Relaxed point defects in ThK2Ti2O7 (Cmc21)

Each is one defect in a periodic cell, named by the atoms that it adds and removes. Nearby atoms may have rearranged, and its site needn't be the most stable one. Unless it was free, the lattice is the bulk crystal's, which may come from another functional.

Th in place of one O atom (K16O55Th9Ti16, charge +5, atomic moments summing to 0.9 μB), loosely relaxed in r2SCAN:
96
Lattice="0 0 -10.9045 0 -10.8803 -5.4522 -10.9464 -2.7201 -5.4522" pbc="T T T"
Ti -8.355 -12.289 -19.121
O -6.65 -12.226 -19.101
O -9.4 -10.943 -17.809
O -9.194 -8.095 -17.731
O -7.116 -9.67 -16.464
K -4.409 -9.591 -16.436
Ti -8.847 -9.547 -16.385
O -10.943 -3.89 -16.386
K -6.585 -12.31 -16.296
Th -10.945 -6.862 -16.329
K -6.668 -6.883 -16.311
O -9.358 -10.866 -14.958
O -9.008 -8.184 -14.981
O -9.215 -5.455 -15.015
O -1.759 -10.838 -14.895
O -1.62 -8.287 -14.941
O -9.171 -2.675 -14.903
Th -10.945 -4.449 -13.766
Ti -2.59 -9.567 -13.663
K -4.306 -6.708 -13.658
Th -0.002 -6.31 -13.682
K -6.628 -4.139 -13.669
O -10.944 -12.677 -13.649
Ti -8.669 -12.223 -13.641
O -6.952 -12.09 -13.606
K -6.867 -9.456 -13.645
O -4.295 -9.523 -13.639
Th 0 -9.41 -13.589
Ti -8.745 -6.846 -13.632
O -4.013 -3.982 -13.558
Ti -2.292 -4.027 -13.636
O -7.019 -6.747 -13.545
O -1.56 -10.814 -12.375
O -1.559 -8.226 -12.356
O -9.362 -2.652 -12.373
O -9.44 -10.846 -12.314
O -9.415 -5.445 -12.266
O -1.757 -5.376 -12.27
O -1.654 -2.702 -12.271
O -9.274 -8.143 -12.244
O -7.055 -4.131 -11.051
K -6.555 -12.31 -10.985
O -3.855 -6.955 -10.999
O -7.134 -9.662 -10.914
Ti -8.867 -9.551 -10.872
K -6.67 -6.865 -10.878
Ti -2.122 -6.83 -10.926
K -4.26 -4.159 -10.868
Ti -8.783 -4.058 -10.922
O -3.908 -1.418 -10.879
Ti -2.178 -1.353 -10.911
K -4.412 -9.594 -10.834
O -0.006 -6.499 -10.808
Th 0 -9.692 -10.45
O -10.942 -3.873 -10.542
O -2.047 -10.754 -9.621
O -1.727 -2.739 -9.563
O -8.899 -2.607 -9.62
O -9.337 -11.002 -9.486
O -8.982 -8.139 -9.482
O -1.586 -8.144 -9.506
O -1.957 -5.474 -9.518
O -9.132 -5.401 -9.545
O -0.003 -4.189 -8.416
Th -0.007 -6.657 -8.255
Ti -2.286 -9.48 -8.188
K -6.688 -9.403 -8.212
O -4.003 -9.331 -8.157
Ti -8.644 -6.738 -8.186
K -4.243 -6.703 -8.189
Th -10.938 -4.296 -8.184
Ti -2.209 -4.13 -8.179
K -6.685 -4.009 -8.205
K -4.311 -1.425 -8.231
O -6.919 -6.684 -8.107
O -3.937 -4.022 -8.095
O -1.506 -8.121 -6.862
O -1.942 -10.812 -6.796
O -9.285 -5.428 -6.815
O -1.682 -5.42 -6.785
O -9.006 -2.668 -6.8
O -1.525 -2.725 -6.817
Th -0.001 -9.699 -5.881
O -3.864 -1.4 -5.629
O -3.831 -6.943 -5.469
Ti -8.749 -4.077 -5.463
Th -0.001 -4.098 -5.461
Ti -2.14 -1.331 -5.475
Ti -2.097 -6.833 -5.422
O -7.016 -4.143 -5.437
K -4.244 -4.141 -5.422
O -0.003 -6.485 -5.126
O -1.809 -2.681 -4.095
O -1.967 -5.428 -4.028
O 0 -4.07 -2.914
K -4.087 -1.288 -2.761

Th in place of one K atom (K15O56Th9Ti16, charge +3), relaxed in r2SCAN:
96
Lattice="0 0 -10.9045 0 -10.8803 -5.4522 -10.9464 -2.7201 -5.4522" pbc="T T T"
O -7.03 -12.143 -19.464
Ti -8.851 -12.29 -19.038
O -10.898 -12.592 -18.935
O -9.337 -10.706 -17.902
O -8.972 -7.919 -17.475
O -7.029 -9.678 -16.369
K -4.279 -9.597 -16.378
Ti -8.773 -9.495 -16.38
K -6.7 -6.808 -16.368
O -10.927 -9.21 -16.296
O -10.885 -3.751 -16.315
K -6.677 -12.331 -16.248
O -9.34 -5.606 -15.156
O -9.32 -11.074 -15.132
O -1.572 -8.234 -15.062
O -1.891 -10.977 -14.893
O -9.002 -8.374 -14.753
O -8.996 -2.986 -14.684
Ti -8.886 -12.258 -13.664
Ti -2.196 -9.511 -13.652
O -3.93 -9.367 -13.675
O -7.034 -6.651 -13.657
Th -0.041 -6.723 -13.742
Ti -2.198 -4.081 -13.661
K -6.706 -9.419 -13.649
Ti -8.776 -6.807 -13.641
K -4.269 -6.704 -13.645
K -6.684 -4.03 -13.563
O -3.934 -3.925 -13.649
O -10.886 -12.65 -13.538
O -10.924 -7.111 -13.489
O -7.062 -12.099 -13.243
O -9.447 -10.685 -12.425
O -1.579 -8.081 -12.357
O -9.375 -5.261 -12.399
O -1.578 -2.633 -12.362
O -1.935 -5.337 -12.167
O -2.011 -10.771 -12.142
O -8.91 -7.943 -12.001
O -8.871 -2.449 -11.974
Th -0.027 -4.142 -11.063
Th -0.039 -9.549 -11.049
Th -7.051 -12.293 -10.889
O -7.076 -10.009 -10.947
K -4.275 -9.566 -10.928
Ti -8.887 -9.474 -10.927
K -6.662 -6.904 -10.899
O -3.917 -6.95 -10.924
Ti -2.177 -6.804 -10.933
O -7.029 -4.263 -10.897
K -4.257 -4.193 -10.92
Ti -8.767 -4.09 -10.901
O -3.918 -1.521 -10.901
Ti -2.181 -1.367 -10.934
O -10.891 -9.181 -10.764
O -10.928 -3.69 -10.81
O -9.288 -11.179 -9.778
O -9.396 -5.6 -9.682
O -1.564 -8.265 -9.625
O -1.548 -2.8 -9.628
O -2.009 -11.02 -9.421
O -1.925 -5.541 -9.437
O -8.918 -8.434 -9.283
O -8.89 -2.952 -9.228
Th -0.037 -6.738 -8.343
Th -0.046 -1.347 -8.298
Ti -2.206 -9.522 -8.206
K -6.687 -9.444 -8.151
O -3.936 -9.351 -8.207
Ti -8.765 -6.818 -8.203
O -7.023 -6.659 -8.205
K -4.258 -6.697 -8.196
Ti -2.181 -4.074 -8.205
K -6.655 -4.043 -8.197
O -3.918 -3.921 -8.205
K -4.247 -1.259 -8.216
O -10.922 -7.114 -8.095
O -9.294 -5.231 -6.963
O -1.573 -8.075 -6.905
O -1.631 -2.603 -6.886
O -1.97 -10.766 -6.702
O -1.937 -5.331 -6.697
O -8.957 -2.339 -6.395
Th -0.103 -9.548 -5.587
Th -0.054 -4.087 -5.608
O -3.927 -6.948 -5.476
Ti -2.192 -6.796 -5.473
K -4.242 -4.185 -5.466
O -4.104 -1.471 -5.471
Ti -2.301 -1.333 -5.473
Ti -8.884 -4.108 -5.443
O -7.038 -3.822 -5.447
O -1.626 -2.799 -4.206
O -1.946 -5.549 -3.978
Th -0.056 -1.374 -2.917
K -4.264 -1.267 -2.684

Ti in place of one O atom (K16O55Th8Ti17, charge +2), loosely relaxed in r2SCAN:
96
Lattice="0 0 -10.9045 0 -10.8803 -5.4522 -10.9464 -2.7201 -5.4522" pbc="T T T"
Ti -8.566 -12.214 -19.078
O -6.805 -12.2 -19.094
O -9.518 -10.963 -17.81
O -9.224 -8.134 -17.739
O -10.941 -3.911 -16.569
O -7.115 -9.699 -16.495
K -4.366 -9.599 -16.418
Ti -8.856 -9.549 -16.386
K -6.596 -12.319 -16.317
K -6.709 -6.869 -16.322
O -9.355 -10.861 -14.969
O -8.929 -8.16 -15.015
O -9.301 -5.429 -15.002
O -1.517 -10.795 -14.887
O -1.488 -8.267 -14.922
O -9.417 -2.632 -14.889
O -10.944 -12.675 -13.664
K -6.806 -9.44 -13.652
K -4.314 -6.726 -13.668
Th -0.003 -6.543 -13.689
Th -10.943 -4.279 -13.663
K -6.64 -4.07 -13.65
Ti -8.729 -12.23 -13.644
O -6.99 -12.078 -13.62
O -4.136 -9.485 -13.642
Ti -2.377 -9.496 -13.626
Ti 0.001 -9.509 -13.644
Ti -8.777 -6.829 -13.638
O -7.036 -6.69 -13.564
Ti -2.236 -4.065 -13.632
O -3.979 -4.012 -13.559
O -1.483 -10.798 -12.38
O -1.436 -8.242 -12.356
O -9.445 -2.637 -12.377
O -9.428 -10.845 -12.309
O -9.194 -8.15 -12.254
O -1.725 -5.415 -12.281
O -1.692 -2.715 -12.264
O -9.418 -5.464 -12.249
O -7.059 -4.129 -11.052
K -6.6 -12.318 -10.96
O -3.853 -6.978 -11.031
O -7.122 -9.693 -10.906
Ti -8.868 -9.552 -10.884
K -4.371 -9.601 -10.864
K -6.716 -6.865 -10.888
Ti -2.108 -6.832 -10.929
Ti -8.804 -4.065 -10.91
K -4.23 -4.149 -10.873
Th 0.001 -4.131 -10.877
Ti -2.115 -1.343 -10.906
O -3.863 -1.401 -10.82
O -0.005 -6.478 -10.714
Th 0 -9.643 -10.64
O -10.942 -3.918 -10.58
O -2.036 -10.785 -9.625
O -2.033 -5.447 -9.555
O -8.909 -2.631 -9.622
O -9.464 -10.984 -9.466
O -8.985 -8.159 -9.504
O -1.593 -8.14 -9.517
O -9.11 -5.403 -9.537
O -1.645 -2.711 -9.547
O -10.945 -6.806 -8.386
O -0.005 -4.325 -8.418
Ti -2.222 -9.502 -8.193
K -6.665 -9.438 -8.224
O -3.96 -9.339 -8.172
Ti -8.696 -6.781 -8.181
K -4.217 -6.705 -8.195
Th -0.006 -6.692 -8.237
Th -10.938 -4.203 -8.178
Ti -2.183 -4.11 -8.184
K -6.731 -4.017 -8.18
K -4.312 -1.349 -8.213
O -6.948 -6.721 -8.111
O -3.928 -3.97 -8.11
O -1.523 -8.122 -6.857
O -1.973 -10.806 -6.778
O -9.241 -5.437 -6.811
O -1.766 -5.429 -6.798
O -8.969 -2.655 -6.78
O -1.525 -2.745 -6.8
Th 0 -9.641 -5.724
O -3.866 -1.404 -5.626
O -3.844 -6.971 -5.454
Ti -8.813 -4.065 -5.454
Ti -2.126 -1.34 -5.462
Ti -2.094 -6.835 -5.432
O -7.061 -4.125 -5.372
K -4.218 -4.141 -5.427
Th 0 -4.111 -5.396
O -0.004 -6.472 -5.236
O -1.961 -5.445 -4.052
O -1.829 -2.684 -4.089
K -4.132 -1.301 -2.736

Ti in place of one O atom (K16O55Th8Ti17, charge +4), loosely relaxed in r2SCAN:
96
Lattice="0 0 -10.9045 0 -10.8803 -5.4522 -10.9464 -2.7201 -5.4522" pbc="T T T"
Ti -8.938 -12.259 -19.065
O -10.818 -12.648 -18.846
O -9.285 -10.872 -17.782
O -9.022 -8.004 -17.491
O -7.013 -9.675 -16.352
K -4.291 -9.601 -16.335
Ti -8.754 -9.519 -16.306
K -6.72 -6.871 -16.332
K -6.653 -12.308 -16.191
O -10.912 -9.284 -16.243
O -9.479 -5.684 -15.217
O -9.371 -11.009 -15.074
O -1.547 -8.199 -14.98
O -1.966 -10.886 -14.911
O -8.883 -8.334 -14.721
O -8.947 -3.267 -14.464
Ti -8.884 -6.73 -13.674
Th -0.025 -6.728 -13.71
Ti -2.096 -4.063 -13.664
Ti -8.81 -12.196 -13.599
O -7.062 -12.068 -13.598
Ti -2.264 -9.49 -13.613
K -6.683 -9.423 -13.603
O -3.981 -9.288 -13.631
K -4.362 -6.601 -13.636
O -7.205 -5.868 -13.609
O -3.821 -3.923 -13.562
O -10.904 -7.111 -13.534
O -7.247 -2.032 -13.176
Ti -7.821 -4.028 -12.993
O -9.374 -10.708 -12.379
O -9.417 -5.225 -12.444
O -1.59 -8.146 -12.281
O -1.892 -5.456 -12.282
O -1.555 -2.668 -12.283
O -2.05 -10.863 -12.229
O -8.938 -7.891 -12.023
O -7.176 -4.123 -11.216
K -6.845 -12.159 -11.038
Th -0.062 -4.184 -11.028
K -4.322 -4.146 -10.96
O -10.851 -3.58 -10.992
O -7.015 -9.601 -10.896
K -4.292 -9.587 -10.887
Ti -8.766 -9.44 -10.919
Th -0.144 -9.449 -10.895
O -3.963 -6.907 -10.936
K -6.698 -6.817 -10.892
Ti -2.228 -6.787 -10.939
O -3.919 -1.491 -10.864
Ti -2.183 -1.348 -10.876
O -10.898 -9.269 -10.785
Ti -9.014 -4.107 -10.714
O -0.003 -0.942 -10.746
O -9.208 -11.199 -9.672
O -9.413 -5.673 -9.707
O -1.675 -8.176 -9.56
O -1.89 -5.457 -9.558
O -1.61 -2.761 -9.575
O -1.928 -10.911 -9.515
O -9.001 -8.439 -9.264
O -8.97 -2.902 -9.309
Th -0.027 -6.755 -8.294
O -3.922 -3.967 -8.265
O -0.016 -9.799 -8.159
Ti -2.221 -9.502 -8.182
O -3.962 -9.4 -8.159
Ti -8.811 -6.834 -8.158
K -4.3 -6.746 -8.2
O -7.073 -6.644 -8.191
Ti -2.185 -4.103 -8.245
K -6.682 -3.992 -8.226
Th -0.201 -1.33 -8.243
K -6.723 -9.446 -8.145
O -10.941 -7.163 -8.11
K -4.287 -1.274 -8.15
O -9.471 -5.292 -6.96
O -1.918 -10.864 -6.793
O -1.597 -8.144 -6.846
O -1.883 -5.476 -6.835
O -1.651 -2.729 -6.805
O -9.08 -2.497 -6.546
O -7.149 -4.266 -5.66
K -4.004 -4.313 -5.715
Th -0.056 -9.512 -5.608
Th -0.073 -4.205 -5.55
Ti -2.168 -6.848 -5.457
Ti -8.885 -4.135 -5.482
O -3.908 -6.963 -5.435
Ti -2.25 -1.367 -5.445
O -3.984 -1.602 -5.338
O -1.9 -5.424 -4.13
O -1.493 -2.693 -4.119
K -5.773 -3.292 -3.889
Th -0.113 -1.261 -2.717
K -4.173 -1.195 -2.569

Ti in place of one O atom (K16O55Th8Ti17, charge +6), loosely relaxed in r2SCAN:
96
Lattice="0 0 -10.9045 0 -10.8803 -5.4522 -10.9464 -2.7201 -5.4522" pbc="T T T"
Ti -8.905 -11.992 -19.18
O -7.182 -12.622 -19.025
O -9.571 -10.778 -17.932
O -9.392 -8.016 -17.589
O -7.161 -9.582 -16.518
K -4.358 -9.549 -16.364
K -6.75 -6.924 -16.403
Ti -8.895 -9.522 -16.336
K -6.682 -12.159 -16.199
O -9.175 -11.111 -15.175
O -9.343 -5.561 -15.193
O -1.695 -10.826 -14.973
O -1.551 -8.193 -14.95
O -9.121 -8.29 -14.841
O -9.431 -2.767 -14.508
K -6.004 -4.686 -14.281
Th -0.079 -6.577 -13.772
O -10.944 -12.503 -13.708
K -6.713 -9.486 -13.676
Ti -8.787 -6.798 -13.665
Ti -8.79 -12.195 -13.565
O -7.052 -12.145 -13.559
O -3.91 -9.514 -13.594
Ti -2.195 -9.507 -13.624
K -4.136 -6.876 -13.606
O -7.042 -6.824 -13.645
Ti -2.19 -4.023 -13.641
O -3.897 -3.953 -13.44
Ti -8.011 -3.405 -12.901
O -9.1 -4.98 -12.673
O -9.443 -10.663 -12.432
O -1.436 -10.829 -12.344
O -1.582 -8.173 -12.285
O -1.618 -5.422 -12.303
O -1.608 -2.735 -12.233
O -9.138 -7.858 -12.065
O -9.261 -2.435 -12.001
O -7.101 -3.887 -11.443
O -7.103 -9.618 -10.973
Ti -8.832 -9.422 -10.958
O -3.901 -6.797 -10.979
O -0.013 -1.142 -10.954
K -6.689 -12.287 -10.929
K -4.367 -9.483 -10.893
K -6.65 -6.844 -10.938
Ti -2.165 -6.765 -10.92
K -4.354 -4.074 -10.87
Th -0.063 -4.136 -10.875
O -3.943 -1.371 -10.901
Ti -2.212 -1.343 -10.923
Th -0.134 -9.365 -10.728
O -10.842 -4.214 -10.67
O -0.034 -6.766 -10.606
Ti -8.984 -4.168 -10.592
O -8.887 -5.813 -9.902
O -9.43 -11.043 -9.725
O -1.867 -10.77 -9.644
O -1.862 -5.352 -9.592
O -1.751 -2.704 -9.564
O -1.806 -8.103 -9.487
O -8.987 -8.462 -9.273
O -8.949 -3.054 -9.183
O -10.938 -6.799 -8.575
Th -0.212 -1.516 -8.288
K -6.665 -9.46 -8.246
O -4.009 -9.453 -8.163
Ti -2.28 -9.485 -8.194
Ti -8.765 -6.86 -8.211
K -4.295 -6.752 -8.194
Th -0.11 -6.653 -8.181
Ti -2.278 -4.079 -8.197
O -4.009 -4 -8.198
K -4.348 -1.318 -8.212
O -7.031 -6.791 -8.1
K -6.682 -4.071 -8.1
O -0.023 -4.13 -8.132
O -9.323 -5.266 -7.061
O -1.899 -10.897 -6.874
O -1.914 -5.456 -6.858
O -1.642 -8.162 -6.812
O -1.765 -2.692 -6.811
O -9.101 -2.426 -6.51
Th -0.096 -9.575 -5.652
Ti -8.905 -4.13 -5.586
K -4.125 -4.021 -5.556
O -3.946 -1.271 -5.566
Ti -2.217 -6.801 -5.452
O -7.15 -4.097 -5.466
Th -0.145 -4.089 -5.464
Ti -2.224 -1.295 -5.47
O -3.956 -6.891 -5.419
O -0.047 -6.43 -5.348
O -2.007 -5.412 -4.09
O -1.925 -2.594 -4.058
K -4.335 -1.316 -2.736
Th -0.199 -1.33 -2.697

Ti in place of one O atom (K16O55Th8Ti17, charge +3, atomic moments summing to 0.9 μB), loosely relaxed in r2SCAN:
96
Lattice="0 0 -10.9045 0 -10.8803 -5.4522 -10.9464 -2.7201 -5.4522" pbc="T T T"
Ti -10.944 -12.216 -19.09
Ti -8.569 -12.216 -19.077
O -6.814 -12.2 -19.092
O -9.526 -10.962 -17.815
O -9.232 -8.141 -17.741
O -10.943 -3.907 -16.585
O -7.118 -9.7 -16.491
K -4.369 -9.602 -16.417
Ti -8.853 -9.547 -16.382
K -6.592 -12.321 -16.318
K -6.694 -6.874 -16.321
Th -10.945 -12.373 -16.074
O -9.359 -10.862 -14.969
O -8.923 -8.157 -15.017
O -9.297 -5.42 -14.995
O -1.506 -10.79 -14.887
O -1.477 -8.273 -14.921
O -9.429 -2.627 -14.889
O -10.944 -12.694 -13.671
K -6.786 -9.437 -13.652
K -4.313 -6.727 -13.665
Th -0.003 -6.531 -13.693
Th -10.943 -4.287 -13.67
K -6.642 -4.067 -13.653
Ti -8.709 -12.228 -13.645
O -6.979 -12.072 -13.619
O -4.128 -9.485 -13.64
Ti -2.374 -9.495 -13.626
Ti -8.764 -6.829 -13.637
O -7.029 -6.689 -13.558
Ti -2.252 -4.067 -13.633
O -3.988 -4.015 -13.558
O -1.463 -10.794 -12.387
O -1.428 -8.241 -12.363
O -9.467 -2.635 -12.384
O -9.433 -10.841 -12.313
O -1.718 -5.421 -12.282
O -1.696 -2.724 -12.26
O -9.19 -8.148 -12.249
O -9.422 -5.455 -12.25
O -7.062 -4.132 -11.054
K -6.596 -12.323 -10.959
O -3.848 -6.98 -11.026
O -7.123 -9.695 -10.909
Ti -8.863 -9.552 -10.888
K -4.378 -9.603 -10.867
K -6.701 -6.869 -10.885
Ti -2.11 -6.829 -10.924
K -4.243 -4.151 -10.874
Ti -8.8 -4.069 -10.905
Th 0 -4.136 -10.87
Ti -2.125 -1.349 -10.914
O -3.868 -1.407 -10.827
O -0.005 -6.468 -10.699
O -10.943 -3.908 -10.55
O -2.047 -10.767 -9.64
O -2.036 -5.443 -9.555
O -8.898 -2.611 -9.638
O -9.472 -10.989 -9.464
O -8.984 -8.172 -9.494
O -1.589 -8.143 -9.518
O -9.104 -5.405 -9.535
O -1.647 -2.702 -9.542
O -0.003 -4.311 -8.414
Ti -2.242 -9.501 -8.195
K -6.666 -9.437 -8.222
O -3.973 -9.336 -8.172
Ti -8.684 -6.782 -8.182
K -4.226 -6.702 -8.193
Th -0.007 -6.684 -8.238
Th -10.941 -4.232 -8.173
Ti -2.193 -4.109 -8.182
K -6.718 -4.018 -8.183
K -4.307 -1.343 -8.215
O -6.944 -6.723 -8.108
O -3.931 -3.965 -8.106
O -1.518 -8.119 -6.861
O -1.984 -10.797 -6.773
O -9.241 -5.447 -6.805
O -1.768 -5.425 -6.791
O -1.518 -2.735 -6.801
O -8.96 -2.645 -6.773
Th 0 -9.651 -5.756
O -3.865 -1.406 -5.629
O -3.84 -6.974 -5.455
Ti -8.805 -4.073 -5.464
Ti -2.131 -1.344 -5.459
Ti -2.098 -6.835 -5.435
O -7.06 -4.132 -5.378
K -4.228 -4.143 -5.425
Th -0.001 -4.108 -5.41
O -0.003 -6.459 -5.23
O -1.838 -2.687 -4.089
O -1.963 -5.46 -4.038
O 0 -4.091 -2.942
K -4.154 -1.304 -2.74

Ti in place of one O atom (K16O55Th8Ti17, charge +5, atomic moments summing to 0.8 μB), loosely relaxed in r2SCAN:
96
Lattice="0 0 -10.9045 0 -10.8803 -5.4522 -10.9464 -2.7201 -5.4522" pbc="T T T"
Ti -8.939 -12.226 -19.104
O -10.764 -12.669 -18.807
O -9.28 -10.845 -17.808
O -9.015 -7.992 -17.47
O -7.021 -9.68 -16.351
K -4.305 -9.603 -16.34
Ti -8.758 -9.54 -16.324
K -6.712 -6.875 -16.323
K -6.641 -12.312 -16.193
O -10.912 -9.282 -16.247
O -9.48 -5.694 -15.207
O -9.382 -11.029 -15.091
O -1.536 -8.194 -14.97
O -1.93 -10.869 -14.925
O -8.881 -8.354 -14.702
O -8.955 -3.272 -14.462
Ti -8.913 -6.782 -13.685
Th -0.037 -6.723 -13.695
Ti -2.113 -4.06 -13.662
Ti -8.813 -12.198 -13.598
O -7.068 -12.077 -13.617
Ti -2.27 -9.488 -13.615
K -6.674 -9.438 -13.61
O -3.982 -9.299 -13.639
K -4.372 -6.602 -13.636
O -7.201 -5.871 -13.612
O -3.838 -3.927 -13.579
O -10.886 -7.102 -13.51
O -7.299 -2.039 -13.152
Ti -7.807 -4.119 -13.067
O -9.386 -5.17 -12.471
O -9.361 -10.693 -12.392
O -1.601 -8.154 -12.275
O -1.899 -5.46 -12.292
O -1.577 -2.675 -12.276
O -2.034 -10.878 -12.247
O -8.931 -7.851 -12
O -7.217 -4.105 -11.255
K -6.847 -12.124 -11.077
O -10.764 -3.552 -11.094
Th -0.071 -4.182 -11.028
K -4.345 -4.141 -10.964
O -7.016 -9.577 -10.9
K -4.298 -9.579 -10.894
Ti -8.763 -9.424 -10.923
Th -0.168 -9.448 -10.893
O -3.965 -6.898 -10.929
K -6.68 -6.819 -10.885
Ti -2.234 -6.781 -10.938
Ti -2.19 -1.35 -10.87
O -10.897 -9.266 -10.796
O -3.922 -1.483 -10.849
O -0.003 -0.961 -10.785
Ti -9.005 -4.16 -10.669
O -9.186 -11.192 -9.699
O -9.426 -5.663 -9.689
O -1.877 -5.447 -9.559
O -1.62 -2.762 -9.569
O -1.872 -10.895 -9.543
O -1.676 -8.164 -9.549
O -9.01 -8.439 -9.253
O -8.978 -2.94 -9.288
Th -0.043 -6.767 -8.29
O -3.933 -3.976 -8.26
Ti -2.221 -9.504 -8.185
O -3.958 -9.413 -8.176
K -4.306 -6.757 -8.194
O -7.071 -6.645 -8.189
Ti -2.202 -4.106 -8.237
K -6.681 -3.993 -8.185
Th -0.226 -1.339 -8.247
O -0.009 -9.792 -8.13
K -6.714 -9.448 -8.149
O -10.945 -7.154 -8.101
Ti -8.802 -6.853 -8.129
K -4.297 -1.278 -8.147
O -9.452 -5.293 -6.954
O -1.924 -10.874 -6.805
O -1.603 -8.152 -6.843
O -1.887 -5.482 -6.838
O -1.657 -2.735 -6.796
O -9.067 -2.497 -6.538
K -4.046 -4.336 -5.699
Th -0.058 -9.517 -5.609
O -7.135 -4.262 -5.607
Ti -2.173 -6.857 -5.453
Th -0.11 -4.221 -5.545
Ti -8.874 -4.138 -5.474
O -3.907 -6.974 -5.428
Ti -2.255 -1.37 -5.446
O -3.984 -1.584 -5.33
O -1.892 -5.413 -4.139
O -1.485 -2.676 -4.114
K -5.756 -3.161 -3.893
Th -0.111 -1.271 -2.672
K -4.143 -1.181 -2.548

Ti in place of one K atom (K15O56Th8Ti17, charge +3), loosely relaxed in r2SCAN:
96
Lattice="0 0 -10.9045 0 -10.8803 -5.4522 -10.9464 -2.7201 -5.4522" pbc="T T T"
Ti -8.946 -12.307 -18.899
O -10.857 -12.444 -18.745
O -9.084 -10.634 -17.999
O -8.885 -7.893 -17.462
O -10.922 -9.281 -16.657
O -10.868 -3.736 -16.738
K -4.288 -9.595 -16.374
Ti -8.767 -9.494 -16.361
K -6.638 -6.848 -16.371
K -6.604 -12.291 -16.269
O -7.025 -9.637 -16.277
O -9.427 -11.027 -15.157
O -9.448 -5.566 -15.121
O -1.666 -10.86 -15.009
O -1.509 -8.13 -14.959
O -9.219 -8.303 -14.82
O -9.271 -2.946 -14.717
Ti -8.791 -12.165 -13.656
O -7.055 -12.052 -13.702
O -3.922 -9.403 -13.719
O -7.039 -6.657 -13.73
O -3.932 -3.945 -13.692
Ti -2.193 -9.511 -13.633
K -6.725 -9.417 -13.602
Ti -8.779 -6.741 -13.642
K -4.285 -6.713 -13.608
Th -0.052 -6.714 -13.563
Ti -2.197 -4.073 -13.632
K -6.711 -3.992 -13.577
O -10.886 -12.62 -13.362
O -10.886 -7.083 -13.291
O -9.327 -10.633 -12.492
O -9.227 -5.241 -12.404
O -1.994 -10.918 -12.317
O -2.033 -5.503 -12.337
O -1.72 -8.212 -12.229
O -1.685 -2.75 -12.24
O -8.732 -7.919 -12.015
O -8.738 -2.445 -11.973
O -10.87 -9.192 -11.075
O -10.883 -3.741 -11.1
K -4.329 -9.65 -10.951
Ti -8.957 -9.368 -10.966
Th -0.002 -4.161 -11.001
O -7.132 -10.215 -10.91
Th -0.102 -9.589 -10.885
K -6.614 -6.802 -10.891
Ti -2.19 -6.817 -10.922
K -4.248 -4.167 -10.923
Ti -2.179 -1.385 -10.903
O -3.924 -6.938 -10.816
O -7.006 -4.213 -10.792
Ti -8.747 -4.105 -10.824
O -3.907 -1.499 -10.785
Ti -7.73 -11.893 -10.513
O -9.326 -11.168 -9.824
O -9.411 -5.595 -9.664
O -1.785 -10.836 -9.563
O -1.696 -5.4 -9.595
O -1.532 -8.144 -9.51
O -1.476 -2.703 -9.523
O -9.061 -8.409 -9.319
O -9.089 -2.93 -9.251
O -7.118 -12.219 -8.828
O -3.965 -9.388 -8.265
O -7.001 -6.688 -8.256
O -3.896 -3.957 -8.26
Ti -2.234 -9.526 -8.17
Th -0.069 -6.732 -8.189
Ti -2.165 -4.079 -8.184
K -6.741 -9.458 -8.149
Ti -8.739 -6.781 -8.134
K -4.272 -6.708 -8.137
K -6.698 -3.949 -8.06
Th -0.068 -1.354 -8.11
K -4.343 -1.283 -8.073
O -10.912 -7.082 -7.947
O -9.167 -5.208 -6.984
O -2.006 -5.498 -6.865
O -2.097 -10.873 -6.806
O -1.672 -8.175 -6.8
O -1.689 -2.741 -6.782
O -8.643 -2.19 -6.281
Th -0.137 -9.62 -5.591
K -4.331 -4.102 -5.467
Th -0.074 -4.072 -5.512
O -3.921 -6.921 -5.363
Ti -2.195 -6.795 -5.443
Ti -8.796 -4.09 -5.382
O -3.923 -1.462 -5.371
Ti -2.201 -1.354 -5.449
O -7.063 -4.195 -5.31
O -1.75 -5.396 -4.134
O -1.539 -2.697 -4.084
Th -0.023 -1.364 -2.722
K -4.331 -1.294 -2.746
